Computed properties of CdTl4P4S (R3m)

This crystal was built from CdIn4P4S (R3m; itself a constructed crystal) by replacing In by Tl.

The geometry is from r2SCAN (our DFT code, 500 eV cutoff) under symmetry constraints. Values from PBEsol (our DFT code) and the machine-learned potential PET-OMAD-S follow a separate relaxation.

Computing times, on virtual CPUs of a shared AMD EPYC server
Method | k-points | One run
r2SCAN (our DFT code) | 7×7×7 | 1.9 min on 1 CPU
PBEsol (our DFT code) | 7×7×7 | 67 s on 1 CPU
TASK (VASP) | 7×7×7 | not given
PBE0 (our DFT code) | 4×4×4 | 93 s on 2 CPUs
HSE06 (VASP) | 4×4×4 | not given
PET-OMAD-S | n/a | under 1 s on 1 CPU
One run is the wall time to compute the 10-atom cell from scratch, at fixed geometry with those k-points, plus any analysis of its bands, orbitals and charges, which differs between methods. Semilocal runs correct the energies, forces and stresses of PBE0 (our DFT code) for a coarse k-mesh, and a single run's time leaves them out.

The formation energy's elemental references include orthorhombic P and the S8 molecule.

The crystal is trigonal (R3m). Its primitive cell in POSCAR format:
CdTl4P4S
1.0
2.1288 3.6873 0
-2.1288 3.6873 0
0 -2.4582 17.3698
P S Cd Tl
4 1 1 4
Direct
0.9518 0.9518 0.8555
0.7502 0.7502 0.2507
0.5514 0.5514 0.6541
0.1508 0.1508 0.4525
0.351 0.351 0.0529
0.0005 0.0005 0.0014
0.8011 0.8011 0.4032
0.6021 0.6021 0.8062
0.4011 0.4011 0.2034
0.2016 0.2016 0.6049

Cd has 1 P at 2.54 and 3 S at 2.62 Å.

Property | r2SCAN | PBEsol | PET-OMAD-S
Formation energy (eV/atom) | −0.028 | 0.057 | 0.063
Volume per atom (Å³) | 27.27 | 26.75 | 26.74
Bulk modulus (GPa) | n/a | 55 | 52
Shear modulus (GPa) | n/a | 24 | 27
Debye temperature from elasticity (K) | n/a | 210 | 222

It has no band gap in r2SCAN. PBE0 typically makes a semiconductor's gap 0.5 eV too wide. The hybrid PBE0 in our DFT code disagrees on the band gap, giving 0.49 eV. mBJ in the program VASP has no result, as it failed a test of convergence.

At 0 K, r2SCAN finds no imaginary vibration at the zone centre.